Relaxed structures from a DFT study of the etch step (*O)2Si(OH)2 + H2O(g) + H2O(g) → (*O)Si(OH)3 + *OH + H2O(g) (H2O breaking the Si-O back bond, with a second H2O as the proton's relay) on α-quartz SiO2(0001) with 9.7 geminal silanols per nm²

They can include metastable forms, forms that only their symmetry keeps from distorting, and reference structures, such as a clean host or a free molecule. Many lattices were held, and may come from another functional. Learned potentials proposed many of the starting structures, and made any amorphous part.

A slab (32 H, 86 O and 35 Si atoms), relaxed in r2SCAN+rVV10 with the first 56 atoms held:
153
Lattice="12.8783 0 0 -6.4392 11.153 0 0 0 25" pbc="T T F"
O 4.898 0.035 6
H 0.004 0.703 6.009
O 0.299 1.628 6
H 8.283 2.296 6.009
O 8.578 3.221 6
H 3.683 3.89 6.009
O 3.978 4.815 6
H -0.916 5.483 6.009
O -0.621 6.408 6
H 7.363 7.076 6.009
O 7.658 8.001 6
H 2.764 8.669 6.009
O 3.058 9.595 6
H -1.836 10.263 6.009
H 6.634 0.006 6.192
H 2.035 1.599 6.192
H 10.314 3.192 6.192
H 5.714 4.786 6.192
H 1.115 6.379 6.192
H -3.484 7.972 6.192
H 4.794 9.565 6.192
O 7.541 0.274 6.441
O 2.942 1.867 6.441
O -1.658 3.46 6.441
O 6.621 5.053 6.441
O 2.022 6.647 6.441
O -2.578 8.24 6.441
O 5.701 9.833 6.441
Si 4.106 0.968 7.098
Si -0.493 2.562 7.098
Si 7.786 4.155 7.098
Si 3.187 5.748 7.098
Si -1.413 7.341 7.098
Si 6.866 8.935 7.098
Si 2.267 10.528 7.098
O 9.677 0.513 7.697
O 5.077 2.107 7.697
O 0.478 3.7 7.697
O 8.757 5.293 7.697
O 4.157 6.887 7.697
O -0.442 8.48 7.697
O -5.042 10.073 7.697
O -0.869 1.538 8.291
O 7.41 3.131 8.291
O 2.81 4.724 8.291
O -1.789 6.317 8.291
O 6.49 7.911 8.291
O 1.891 9.504 8.291
O -2.709 11.097 8.291
Si 10.744 0.739 8.89
Si 6.144 2.333 8.89
Si 1.545 3.926 8.89
Si -3.054 5.519 8.89
Si 5.225 7.113 8.89
Si 0.625 8.706 8.89
Si -3.974 10.299 8.89
O 6.61 0.913 9.495
O 2.028 2.518 9.508
O 10.283 4.093 9.483
O 5.694 5.689 9.476
O 1.095 7.285 9.483
O -3.492 8.885 9.493
O 4.815 10.471 9.452
O 10.062 1.563 10.098
O 5.462 3.165 10.096
O 0.852 4.77 10.089
O 9.16 6.362 10.101
O 4.532 7.94 10.086
O -0.051 9.537 10.1
O -4.658 11.137 10.09
Si 1.745 1.472 10.709
Si 10.009 3.06 10.696
Si 5.42 4.661 10.69
Si 0.821 6.263 10.705
Si -3.759 7.856 10.711
Si 4.494 9.445 10.657
Si -0.106 11.03 10.707
O 3.022 9.7 11.255
O 4.871 0.061 11.37
O 0.282 1.684 11.365
O 8.549 3.251 11.362
O 3.969 4.86 11.372
O -0.608 6.509 11.417
O 7.655 8.066 11.369
O 7.459 0.117 11.846
O -1.729 3.305 11.816
O 6.566 4.909 11.803
O 1.976 6.495 11.815
O -2.628 8.103 11.843
O 5.598 9.652 11.817
O 2.873 1.678 11.854
Si 2.356 10.583 12.433
Si 4.164 0.963 12.511
Si -0.427 2.623 12.474
Si 7.851 4.206 12.468
Si 3.266 5.806 12.48
Si -1.329 7.437 12.537
Si 6.911 8.99 12.468
O 9.862 0.529 12.945
O 5.241 2.044 13.036
O 0.644 3.724 12.97
O 8.945 5.281 12.959
O 4.338 6.896 12.986
O -4.949 10.135 12.964
O -0.293 8.531 13.106
O 2.004 9.662 13.7
O 3.701 0.1 13.802
O -0.87 1.795 13.79
O 7.374 3.399 13.783
O 2.816 4.972 13.793
O -1.812 6.575 13.818
O 6.496 8.149 13.787
Si 10.75 0.885 14.256
Si 6.181 2.434 14.297
Si 1.548 4.083 14.266
Si -3.051 5.645 14.272
Si 5.246 7.249 14.281
Si 0.735 8.871 14.328
Si -4.052 10.438 14.276
O 6.987 1.254 15.035
O 2.271 2.824 14.988
O -2.306 4.402 14.992
O 5.992 5.985 14.977
O 1.433 7.575 15.009
O 5.054 10.79 14.974
H 1.85 1.936 15.073
H 4.255 3.201 15.129
H -3.902 8.22 15.073
O -3.547 9.138 15.078
H 6.692 0.308 15.189
H 10.169 3.526 15.169
H 5.568 5.137 15.204
H 7.904 6.272 15.249
H 0.999 6.715 15.182
H 4.642 9.925 15.173
H 0.568 0.079 15.304
O 1.522 0.286 15.255
H 8.859 1.585 15.252
O 9.819 1.781 15.255
O 5.208 3.277 15.33
H -0.329 4.787 15.273
O 0.627 4.981 15.274
O 8.85 6.515 15.258
H 3.375 7.932 15.304
O 4.332 8.131 15.306
O 0.059 9.895 15.371
H -0.653 9.693 16.091
H -2.48 9.337 16.551
H 3.175 1.34 16.932
H 4.618 1.854 16.887
O -1.731 9.616 17.11
O 4.063 1.154 17.257
H -1.925 10.557 17.305

A slab (30 H, 85 O and 35 Si atoms), relaxed in r2SCAN+rVV10 with the first 56 atoms held:
150
Lattice="12.8783 0 0 -6.4392 11.153 0 0 0 25" pbc="T T F"
O 4.898 0.035 6
H 0.004 0.703 6.009
O 0.299 1.628 6
H 8.283 2.296 6.009
O 8.578 3.221 6
H 3.683 3.89 6.009
O 3.978 4.815 6
H -0.916 5.483 6.009
O -0.621 6.408 6
H 7.363 7.076 6.009
O 7.658 8.001 6
H 2.764 8.669 6.009
O 3.058 9.595 6
H -1.836 10.263 6.009
H 6.634 0.006 6.192
H 2.035 1.599 6.192
H 10.314 3.192 6.192
H 5.714 4.786 6.192
H 1.115 6.379 6.192
H -3.484 7.972 6.192
H 4.794 9.565 6.192
O 7.541 0.274 6.441
O 2.942 1.867 6.441
O -1.658 3.46 6.441
O 6.621 5.053 6.441
O 2.022 6.647 6.441
O -2.578 8.24 6.441
O 5.701 9.833 6.441
Si 4.106 0.968 7.098
Si -0.493 2.562 7.098
Si 7.786 4.155 7.098
Si 3.187 5.748 7.098
Si -1.413 7.341 7.098
Si 6.866 8.935 7.098
Si 2.267 10.528 7.098
O 9.677 0.513 7.697
O 5.077 2.107 7.697
O 0.478 3.7 7.697
O 8.757 5.293 7.697
O 4.157 6.887 7.697
O -0.442 8.48 7.697
O -5.042 10.073 7.697
O -0.869 1.538 8.291
O 7.41 3.131 8.291
O 2.81 4.724 8.291
O -1.789 6.317 8.291
O 6.49 7.911 8.291
O 1.891 9.504 8.291
O -2.709 11.097 8.291
Si 10.744 0.739 8.89
Si 6.144 2.333 8.89
Si 1.545 3.926 8.89
Si -3.054 5.519 8.89
Si 5.225 7.113 8.89
Si 0.625 8.706 8.89
Si -3.974 10.299 8.89
O 6.633 0.909 9.467
O 2.043 2.523 9.518
O 10.302 4.103 9.487
O 5.703 5.696 9.492
O 1.112 7.29 9.48
O -3.495 8.883 9.488
O 4.781 10.468 9.472
O 10.057 1.576 10.09
O 5.474 3.16 10.104
O 0.849 4.768 10.084
O 9.147 6.363 10.1
O 4.491 7.934 10.067
O -0.056 9.539 10.097
O -4.647 11.139 10.093
Si 1.743 1.474 10.715
Si 10.015 3.07 10.698
Si 5.419 4.659 10.699
Si 0.828 6.26 10.692
Si -3.779 7.858 10.707
Si 4.43 9.429 10.66
Si -0.102 11.041 10.682
O 4.869 0.118 11.312
O 0.27 1.699 11.333
O 2.958 9.684 11.27
O 8.558 3.298 11.356
O 3.956 4.845 11.357
O -0.622 6.51 11.36
O 7.653 8.11 11.383
O 7.432 0.136 11.847
O -1.737 3.299 11.835
O 6.548 4.899 11.833
O 1.965 6.475 11.822
O -2.644 8.106 11.841
O 5.506 9.608 11.837
O 2.853 1.655 11.888
Si 2.326 10.606 12.443
Si 4.162 0.942 12.505
Si -0.431 2.604 12.475
Si 7.847 4.208 12.49
Si 3.259 5.778 12.482
Si -1.327 7.428 12.489
Si 6.857 9.015 12.472
O 9.84 0.549 12.927
H -4.184 10.261 12.902
O 0.63 3.709 12.978
O 8.899 5.305 13.029
O 4.34 6.857 12.986
O -0.279 8.527 13.035
O -5.15 10.285 12.953
O 5.181 2.002 13.149
O 1.952 9.731 13.748
O -2.722 11.028 13.652
O -0.855 1.749 13.777
O 7.394 3.328 13.762
O 2.813 4.928 13.784
O -1.767 6.556 13.776
O 6.482 8.151 13.783
Si 10.749 0.861 14.245
Si 6.188 2.428 14.348
Si 1.546 4.051 14.27
Si -3.044 5.705 14.292
Si 5.253 7.226 14.279
Si 0.737 8.808 14.275
O 1.494 7.504 14.865
O 4.982 10.73 14.939
O 7.008 1.214 15.042
O 2.253 2.792 14.999
O 6.033 5.99 14.975
H -5.409 10.924 14.979
O -2.344 4.464 15.061
H 1.054 6.659 15.102
H 4.556 9.873 15.13
O 9.845 1.802 15.236
H 10.153 3.567 15.171
H 5.638 5.121 15.194
Si -3.163 10.809 15.21
H 6.591 0.378 15.326
H 8.891 1.589 15.262
H 1.795 1.971 15.258
H -0.325 4.794 15.271
O 0.635 4.965 15.28
H 8.008 6.539 15.268
O 8.967 6.707 15.254
H 3.353 7.865 15.256
O 4.306 8.079 15.301
H 4.386 3.138 15.433
O 5.324 3.38 15.363
O -0.054 9.658 15.42
O 1.752 0.137 15.516
H -3.353 8.471 15.472
O -2.821 9.28 15.622
H -0.961 9.363 15.628
O 4.271 0.632 16.049
H 4.186 0.677 17.004

A slab (30 H, 85 O and 35 Si atoms), relaxed in r2SCAN+rVV10 with the first 56 atoms held:
150
Lattice="12.8783 0 0 -6.4392 11.153 0 0 0 25" pbc="T T F"
O 4.898 0.035 6
H 0.004 0.703 6.009
O 0.299 1.628 6
H 8.283 2.296 6.009
O 8.578 3.221 6
H 3.683 3.89 6.009
O 3.978 4.815 6
H -0.916 5.483 6.009
O -0.621 6.408 6
H 7.363 7.076 6.009
O 7.658 8.001 6
H 2.764 8.669 6.009
O 3.058 9.595 6
H -1.836 10.263 6.009
H 6.634 0.006 6.192
H 2.035 1.599 6.192
H 10.314 3.192 6.192
H 5.714 4.786 6.192
H 1.115 6.379 6.192
H -3.484 7.972 6.192
H 4.794 9.565 6.192
O 7.541 0.274 6.441
O 2.942 1.867 6.441
O -1.658 3.46 6.441
O 6.621 5.053 6.441
O 2.022 6.647 6.441
O -2.578 8.24 6.441
O 5.701 9.833 6.441
Si 4.106 0.968 7.098
Si -0.493 2.562 7.098
Si 7.786 4.155 7.098
Si 3.187 5.748 7.098
Si -1.413 7.341 7.098
Si 6.866 8.935 7.098
Si 2.267 10.528 7.098
O 9.677 0.513 7.697
O 5.077 2.107 7.697
O 0.478 3.7 7.697
O 8.757 5.293 7.697
O 4.157 6.887 7.697
O -0.442 8.48 7.697
O -5.042 10.073 7.697
O -0.869 1.538 8.291
O 7.41 3.131 8.291
O 2.81 4.724 8.291
O -1.789 6.317 8.291
O 6.49 7.911 8.291
O 1.891 9.504 8.291
O -2.709 11.097 8.291
Si 10.744 0.739 8.89
Si 6.144 2.333 8.89
Si 1.545 3.926 8.89
Si -3.054 5.519 8.89
Si 5.225 7.113 8.89
Si 0.625 8.706 8.89
Si -3.974 10.299 8.89
O 6.63 0.909 9.47
O 2.034 2.524 9.523
O 10.303 4.102 9.486
O 5.707 5.699 9.494
O 1.11 7.288 9.481
O -3.495 8.885 9.489
O 4.779 10.468 9.475
O 10.06 1.574 10.09
O 5.475 3.163 10.1
O 0.858 4.765 10.089
O 9.145 6.372 10.097
O 4.483 7.931 10.063
O -0.052 9.539 10.096
O -4.653 11.144 10.088
Si 1.773 1.473 10.718
Si 10.021 3.068 10.695
Si 5.43 4.659 10.701
Si 0.841 6.259 10.697
Si -3.762 7.868 10.718
Si 4.421 9.423 10.656
Si -0.106 11.039 10.686
O 4.867 0.104 11.317
O 2.953 9.68 11.272
O 0.311 1.642 11.409
O 8.574 3.292 11.367
O 3.969 4.844 11.363
O -0.604 6.487 11.38
O 7.684 8.139 11.419
O 7.435 0.136 11.845
O -1.709 3.29 11.813
O 6.565 4.901 11.826
O 1.986 6.477 11.818
O -2.608 8.096 11.828
O 5.502 9.594 11.832
O 2.87 1.651 11.893
Si 2.324 10.604 12.445
Si 4.18 0.936 12.52
Si -0.423 2.609 12.49
Si 7.862 4.214 12.492
Si 3.274 5.778 12.487
Si -1.307 7.423 12.496
Si 6.854 9.024 12.492
H -5.603 11.149 12.804
O 9.847 0.546 12.922
O 0.633 3.714 12.993
O 8.921 5.312 13.016
O 4.358 6.855 12.992
O -0.249 8.516 13.033
O -5.175 10.307 13.006
O 5.216 2.043 13.079
O -2.636 11.097 13.724
O -0.851 1.732 13.779
O 7.413 3.344 13.772
O 2.823 4.927 13.786
O -1.756 6.565 13.79
O 6.507 8.139 13.795
O 1.96 9.738 13.759
Si 10.741 0.852 14.249
Si 6.192 2.433 14.313
Si 1.561 4.049 14.282
Si -3.027 5.696 14.289
Si 5.271 7.218 14.286
Si 0.751 8.803 14.283
O 1.527 7.503 14.863
O 4.985 10.722 14.936
O 6.997 1.2 14.996
O 2.265 2.78 14.992
O -2.311 4.441 15.023
O 6.04 5.977 14.984
H 1.086 6.665 15.117
H 4.564 9.861 15.128
H -5.412 10.844 15.117
O 9.837 1.787 15.24
H 10.163 3.56 15.168
H 5.639 5.107 15.193
Si -3.148 10.805 15.225
H 6.562 0.386 15.312
H 8.881 1.582 15.253
H 1.809 1.965 15.277
O 5.324 3.366 15.342
H -0.306 4.792 15.283
O 0.655 4.959 15.298
H 8.014 6.488 15.281
O 8.972 6.662 15.274
H 3.372 7.864 15.26
O 4.325 8.08 15.304
H 4.395 3.099 15.444
H -3.356 8.462 15.443
O -0.052 9.631 15.431
O 1.767 0.137 15.555
O -2.822 9.262 15.611
H -0.967 9.344 15.617
O 4.261 0.593 16.143
H 4.142 0.577 17.095

A slab (30 H, 85 O and 35 Si atoms), relaxed in r2SCAN+rVV10 with the first 56 atoms held:
150
Lattice="12.8783 0 0 -6.4392 11.153 0 0 0 25" pbc="T T F"
O 4.898 0.035 6
H 0.004 0.703 6.009
O 0.299 1.628 6
H 8.283 2.296 6.009
O 8.578 3.221 6
H 3.683 3.89 6.009
O 3.978 4.815 6
H -0.916 5.483 6.009
O -0.621 6.408 6
H 7.363 7.076 6.009
O 7.658 8.001 6
H 2.764 8.669 6.009
O 3.058 9.595 6
H -1.836 10.263 6.009
H 6.634 0.006 6.192
H 2.035 1.599 6.192
H 10.314 3.192 6.192
H 5.714 4.786 6.192
H 1.115 6.379 6.192
H -3.484 7.972 6.192
H 4.794 9.565 6.192
O 7.541 0.274 6.441
O 2.942 1.867 6.441
O -1.658 3.46 6.441
O 6.621 5.053 6.441
O 2.022 6.647 6.441
O -2.578 8.24 6.441
O 5.701 9.833 6.441
Si 4.106 0.968 7.098
Si -0.493 2.562 7.098
Si 7.786 4.155 7.098
Si 3.187 5.748 7.098
Si -1.413 7.341 7.098
Si 6.866 8.935 7.098
Si 2.267 10.528 7.098
O 9.677 0.513 7.697
O 5.077 2.107 7.697
O 0.478 3.7 7.697
O 8.757 5.293 7.697
O 4.157 6.887 7.697
O -0.442 8.48 7.697
O -5.042 10.073 7.697
O -0.869 1.538 8.291
O 7.41 3.131 8.291
O 2.81 4.724 8.291
O -1.789 6.317 8.291
O 6.49 7.911 8.291
O 1.891 9.504 8.291
O -2.709 11.097 8.291
Si 10.744 0.739 8.89
Si 6.144 2.333 8.89
Si 1.545 3.926 8.89
Si -3.054 5.519 8.89
Si 5.225 7.113 8.89
Si 0.625 8.706 8.89
Si -3.974 10.299 8.89
O 6.621 0.913 9.49
O 2.037 2.524 9.517
O 10.3 4.101 9.486
O 5.703 5.695 9.481
O 1.093 7.287 9.492
O -3.498 8.884 9.484
O 4.793 10.467 9.465
O 10.067 1.569 10.096
O 5.474 3.166 10.097
O 0.867 4.768 10.097
O 9.141 6.373 10.095
O 4.485 7.926 10.063
O -0.049 9.539 10.098
O -4.649 11.148 10.085
Si 4.44 9.422 10.647
Si 1.782 1.476 10.715
Si 10.027 3.064 10.695
Si 5.44 4.661 10.694
Si 0.855 6.261 10.719
Si -3.74 7.869 10.721
Si -0.109 11.033 10.7
O 2.965 9.688 11.242
O 4.865 0.076 11.347
O 0.318 1.65 11.404
O 8.575 3.269 11.367
O 3.993 4.842 11.384
O -0.554 6.478 11.469
O 7.728 8.159 11.458
O -1.699 3.296 11.807
O 6.592 4.921 11.798
O 2.025 6.494 11.811
O -2.55 8.09 11.783
O 5.516 9.58 11.824
O 7.436 0.117 11.861
O 2.888 1.67 11.88
Si 2.336 10.581 12.434
Si 4.189 0.956 12.523
Si -0.415 2.617 12.488
Si 7.878 4.226 12.47
Si 3.299 5.789 12.495
Si -1.31 7.422 12.55
Si 6.887 9.062 12.505
H 0.695 0.058 12.677
O 9.855 0.52 12.929
O -5.223 10.434 12.927
O 5.263 2.058 13.024
O 0.657 3.703 12.996
O 8.964 5.304 12.973
O 4.376 6.867 13.007
O -0.298 8.539 13.134
O 2 9.674 13.725
O 3.817 0.062 13.801
O -0.847 1.728 13.769
O 7.411 3.405 13.777
O 2.832 4.947 13.797
O -1.792 6.569 13.835
O 6.506 8.193 13.812
Si 10.754 0.84 14.246
Si 6.202 2.458 14.284
Si 1.584 4.044 14.284
Si -3.006 5.603 14.286
Si 5.291 7.247 14.292
Si 0.752 8.842 14.331
O -3.655 8.919 14.457
O -2.209 4.335 14.909
Si -3.436 10.432 14.949
O 5.029 10.728 14.943
O 7.023 1.262 14.997
O 2.323 2.778 14.976
O 6.058 5.994 14.983
O 1.46 7.542 14.987
H -3.799 8.146 15.032
H 10.247 3.48 15.138
H 4.612 9.866 15.146
H 6.711 0.35 15.199
H 8.88 1.588 15.231
H 1.9 1.934 15.23
H 5.641 5.13 15.176
H 1.029 6.681 15.168
H -5.61 10.981 15.186
O 9.846 1.754 15.251
H 4.323 3.156 15.284
O 5.278 3.345 15.306
H -0.295 4.742 15.269
O 0.663 4.928 15.307
H 7.966 6.202 15.305
H 3.394 7.873 15.305
O 4.345 8.093 15.325
O 8.928 6.367 15.379
O 0.093 9.837 15.437
O 1.7 0.1 15.518
H -0.821 9.798 15.787
O -2.38 10.453 16.225
H -2.758 10.492 17.107

A slab (30 H, 85 O and 35 Si atoms), relaxed in r2SCAN+rVV10 with the first 56 atoms held:
150
Lattice="12.8783 0 0 -6.4392 11.153 0 0 0 25" pbc="T T F"
O 4.898 0.035 6
H 0.004 0.703 6.009
O 0.299 1.628 6
H 8.283 2.296 6.009
O 8.578 3.221 6
H 3.683 3.89 6.009
O 3.978 4.815 6
H -0.916 5.483 6.009
O -0.621 6.408 6
H 7.363 7.076 6.009
O 7.658 8.001 6
H 2.764 8.669 6.009
O 3.058 9.595 6
H -1.836 10.263 6.009
H 6.634 0.006 6.192
H 2.035 1.599 6.192
H 10.314 3.192 6.192
H 5.714 4.786 6.192
H 1.115 6.379 6.192
H -3.484 7.972 6.192
H 4.794 9.565 6.192
O 7.541 0.274 6.441
O 2.942 1.867 6.441
O -1.658 3.46 6.441
O 6.621 5.053 6.441
O 2.022 6.647 6.441
O -2.578 8.24 6.441
O 5.701 9.833 6.441
Si 4.106 0.968 7.098
Si -0.493 2.562 7.098
Si 7.786 4.155 7.098
Si 3.187 5.748 7.098
Si -1.413 7.341 7.098
Si 6.866 8.935 7.098
Si 2.267 10.528 7.098
O 9.677 0.513 7.697
O 5.077 2.107 7.697
O 0.478 3.7 7.697
O 8.757 5.293 7.697
O 4.157 6.887 7.697
O -0.442 8.48 7.697
O -5.042 10.073 7.697
O -0.869 1.538 8.291
O 7.41 3.131 8.291
O 2.81 4.724 8.291
O -1.789 6.317 8.291
O 6.49 7.911 8.291
O 1.891 9.504 8.291
O -2.709 11.097 8.291
Si 10.744 0.739 8.89
Si 6.144 2.333 8.89
Si 1.545 3.926 8.89
Si -3.054 5.519 8.89
Si 5.225 7.113 8.89
Si 0.625 8.706 8.89
Si -3.974 10.299 8.89
O 6.61 0.91 9.488
O 2.041 2.527 9.532
O 10.297 4.101 9.488
O 5.712 5.704 9.502
O 1.116 7.289 9.472
O -3.488 8.885 9.484
O 4.78 10.465 9.461
O 10.061 1.573 10.095
O 5.474 3.171 10.097
O 0.859 4.769 10.087
O 9.143 6.368 10.097
O 4.486 7.934 10.065
O -0.053 9.536 10.1
O -4.668 11.145 10.072
Si 1.741 1.464 10.721
Si 10.015 3.068 10.699
Si 5.431 4.662 10.705
Si 0.841 6.262 10.687
Si -3.776 7.867 10.706
Si 4.438 9.43 10.653
Si -0.122 11.032 10.699
O 0.267 1.699 11.343
O 2.966 9.695 11.267
O 4.854 0.072 11.352
O 8.561 3.288 11.366
O 3.972 4.861 11.369
O -0.61 6.49 11.355
O 7.656 8.13 11.38
O -1.739 3.304 11.837
O 6.559 4.893 11.844
O 1.981 6.498 11.812
O -2.627 8.091 11.825
O 5.513 9.618 11.826
O 7.425 0.134 11.856
O 2.841 1.636 11.903
Si 2.331 10.613 12.434
Si 4.159 0.944 12.522
Si -0.43 2.616 12.472
Si 7.858 4.203 12.5
Si 3.276 5.808 12.479
Si -1.315 7.421 12.47
Si 6.889 9.068 12.46
O -5.025 10.294 12.839
O 9.832 0.563 12.938
O 5.208 2.077 13.015
O 0.625 3.729 12.974
O 8.917 5.292 13.039
O 4.358 6.889 12.984
O -0.247 8.513 13
O 1.96 9.743 13.748
H -5.196 10.762 13.674
O 3.853 0.024 13.812
O -0.853 1.758 13.779
O 7.406 3.319 13.779
O 2.808 4.97 13.783
O -1.746 6.567 13.772
O 6.496 8.233 13.795
Si 10.739 0.891 14.251
Si 6.123 2.479 14.285
Si 1.54 4.09 14.259
Si -3.028 5.726 14.292
Si 5.274 7.285 14.266
Si 0.741 8.812 14.251
O 1.478 7.532 14.905
H 6.566 0.29 15.047
O 2.258 2.828 14.981
O 6.054 6.053 14.97
O 4.934 10.773 15.002
O 6.754 1.247 15.14
O -2.329 4.502 15.089
H 1.044 6.675 15.114
H 4.522 9.894 15.125
O 9.845 1.868 15.222
H 10.171 3.602 15.186
H 5.644 5.186 15.166
H 8.021 6.588 15.239
O -3.897 6.75 15.227
H 8.897 1.669 15.283
H 1.775 2.038 15.268
O 5.251 3.46 15.263
H -0.336 4.823 15.263
O 0.625 4.993 15.273
H 3.366 7.894 15.262
O 4.312 8.132 15.286
O -0.082 9.709 15.344
Si -3.101 10.852 15.305
O 1.738 0.1 15.35
H 4.311 3.229 15.361
H -3.293 8.507 15.411
H -0.972 9.379 15.586
O -2.799 9.306 15.688
H -5.322 10.802 15.932
O 4.054 0.651 16.399
H 5.011 0.754 16.42

A slab (30 H, 85 O and 35 Si atoms), relaxed in r2SCAN+rVV10 with the first 56 atoms held:
150
Lattice="12.8783 0 0 -6.4392 11.153 0 0 0 25" pbc="T T F"
O 4.898 0.035 6
H 0.004 0.703 6.009
O 0.299 1.628 6
H 8.283 2.296 6.009
O 8.578 3.222 6
H 3.683 3.89 6.009
O 3.978 4.815 6
H -0.916 5.483 6.009
O -0.621 6.408 6
H 7.363 7.076 6.009
O 7.658 8.001 6
H 2.764 8.669 6.009
O 3.058 9.595 6
H -1.836 10.263 6.009
H 6.634 0.006 6.192
H 2.035 1.599 6.192
H 10.314 3.192 6.192
H 5.714 4.786 6.192
H 1.115 6.379 6.192
H -3.484 7.972 6.192
H 4.794 9.565 6.192
O 7.541 0.274 6.441
O 2.942 1.867 6.441
O -1.658 3.46 6.441
O 6.621 5.054 6.441
O 2.022 6.647 6.441
O -2.578 8.24 6.441
O 5.701 9.833 6.441
Si 4.106 0.968 7.098
Si -0.493 2.562 7.098
Si 7.786 4.155 7.098
Si 3.186 5.748 7.098
Si -1.413 7.342 7.098
Si 6.866 8.935 7.098
Si 2.267 10.528 7.098
O 9.677 0.514 7.697
O 5.077 2.107 7.697
O 0.478 3.7 7.697
O 8.757 5.293 7.697
O 4.157 6.887 7.697
O -0.442 8.48 7.697
O -5.042 10.073 7.697
O -0.869 1.538 8.291
O 7.41 3.131 8.291
O 2.81 4.724 8.291
O -1.789 6.317 8.291
O 6.49 7.911 8.291
O 1.891 9.504 8.291
O -2.709 11.097 8.291
Si 10.744 0.739 8.89
Si 6.144 2.333 8.89
Si 1.545 3.926 8.89
Si -3.054 5.519 8.89
Si 5.224 7.113 8.89
Si 0.625 8.706 8.89
Si -3.974 10.299 8.89
O 6.633 0.91 9.468
O 2.042 2.523 9.519
O 10.301 4.102 9.488
O 5.702 5.697 9.493
O 1.112 7.29 9.481
O -3.495 8.882 9.488
O 4.78 10.467 9.471
O 10.058 1.575 10.091
O 5.474 3.16 10.106
O 0.849 4.768 10.084
O 9.148 6.363 10.101
O 4.492 7.934 10.068
O -0.056 9.54 10.097
O -4.647 11.139 10.094
Si 1.744 1.474 10.717
Si 10.017 3.069 10.699
Si 5.422 4.659 10.7
Si 0.829 6.26 10.693
Si -3.778 7.858 10.707
Si 4.432 9.429 10.661
Si -0.101 11.042 10.684
O 4.872 0.12 11.317
O 0.271 1.696 11.337
O 2.961 9.684 11.274
O 8.561 3.296 11.361
O 3.959 4.845 11.36
O -0.621 6.509 11.362
O 7.655 8.109 11.384
O 7.435 0.137 11.846
O -1.733 3.299 11.833
O 6.552 4.9 11.831
O 1.967 6.475 11.821
O -2.642 8.107 11.84
O 5.511 9.61 11.836
O 2.856 1.658 11.887
Si 2.329 10.607 12.445
Si 4.165 0.947 12.508
Si -0.429 2.604 12.476
Si 7.85 4.21 12.492
Si 3.261 5.778 12.484
Si -1.326 7.429 12.489
Si 6.86 9.015 12.473
O 9.842 0.55 12.931
H -4.18 10.259 12.899
O 0.633 3.71 12.978
O 8.903 5.306 13.029
O 4.342 6.857 12.988
O -0.278 8.53 13.032
O -5.145 10.282 12.956
O 5.184 2.009 13.148
O -2.719 11.036 13.656
O -0.855 1.753 13.781
O 7.395 3.334 13.767
O 2.815 4.928 13.786
O -1.765 6.56 13.778
O 6.482 8.154 13.785
O 1.953 9.732 13.75
Si 10.75 0.864 14.248
Si 6.191 2.43 14.349
Si 1.548 4.05 14.271
Si -3.04 5.704 14.293
Si 5.255 7.227 14.28
Si 0.738 8.807 14.273
O 1.497 7.5 14.856
O 4.983 10.733 14.944
O 7.013 1.211 15.034
O 2.256 2.788 14.996
O 6.038 5.992 14.977
H -5.405 10.919 14.98
O -2.338 4.463 15.058
H 1.055 6.659 15.1
H 4.556 9.877 15.135
O 9.844 1.802 15.24
H 10.157 3.567 15.171
H 5.64 5.126 15.201
Si -3.16 10.81 15.212
H 6.593 0.378 15.322
H 8.89 1.589 15.262
H 1.793 1.973 15.263
H -0.324 4.787 15.272
O 0.636 4.96 15.284
H 8.01 6.533 15.269
O 8.969 6.702 15.258
H 3.353 7.864 15.253
O 4.305 8.077 15.303
H 4.394 3.126 15.449
O 5.33 3.375 15.373
O -0.053 9.652 15.421
O 1.754 0.13 15.522
H -3.35 8.473 15.472
O -2.814 9.279 15.617
H -0.964 9.359 15.62
O 4.272 0.631 16.056
H 4.204 0.655 17.013
